Relaxed crystal structures

Bi (I4/mcm), relaxed in r2SCAN+rVV10:
{"group": "I4/mcm", "cell": {"a": 8.862, "c": 13.079}, "sites": [["Bi", "8h", 0.153, 0.653, 0], ["Bi", "16l", 0.164, 0.664, 0.3384], ["Bi", "8f", 0, 0, 0.1163]]}

Bi (Cmce), relaxed in r2SCAN+rVV10:
{"group": "Cmce", "cell": {"a": 11.598, "b": 6.644, "c": 6.58}, "sites": [["Bi", "8d", 0.1999, 0, 0], ["Bi", "8f", 0, 0.1873, 0.3422]]}

Bi (Pbcm), relaxed in r2SCAN+rVV10:
{"group": "Pbcm", "cell": {"a": 6.576, "b": 6.807, "c": 11.949}, "sites": [["Bi", "4d", 0.0698, 0.211, 0.25], ["Bi", "4d", 0.4222, 0.8758, 0.25], ["Bi", "8e", 0.2618, 0.043, 0.5533]]}

Bi (C2/c), relaxed in r2SCAN+rVV10:
{"group": "C2/c", "cell": {"a": 9.793, "b": 9.028, "c": 13.101, "beta": 113.81}, "sites": [["Bi", "8f", 0.1925, 0.6394, 0.062], ["Bi", "8f", 0.1423, 0.6846, 0.3889], ["Bi", "8f", 0.1652, 0.6744, 0.7237], ["Bi", "8f", 0.0118, -0.0033, 0.1201]]}

Bi (C2), relaxed in r2SCAN+rVV10:
{"group": "C2", "cell": {"a": 9.226, "b": 9.7, "c": 9.3, "beta": 111.01}, "sites": [["Bi", "4c", 0.2165, 0.662, 0.9518], ["Bi", "4c", 0.1525, 0.7015, 0.459], ["Bi", "4c", 0.2022, 0.3764, 0.2478], ["Bi", "4c", 0.129, 0.3116, 0.7416], ["Bi", "2a", 0, -0.0265, 0], ["Bi", "4c", 0.0462, 0.0319, 0.3523]]}

Bi (I41/acd), relaxed in r2SCAN+rVV10:
{"group": "I4_1/acd", "origin": 2, "cell": {"a": 6.64, "c": 22.899}, "sites": [["Bi", "16d", 0, 0.25, 0.4754], ["Bi", "16f", 0.1715, 0.4215, 0.125]]}
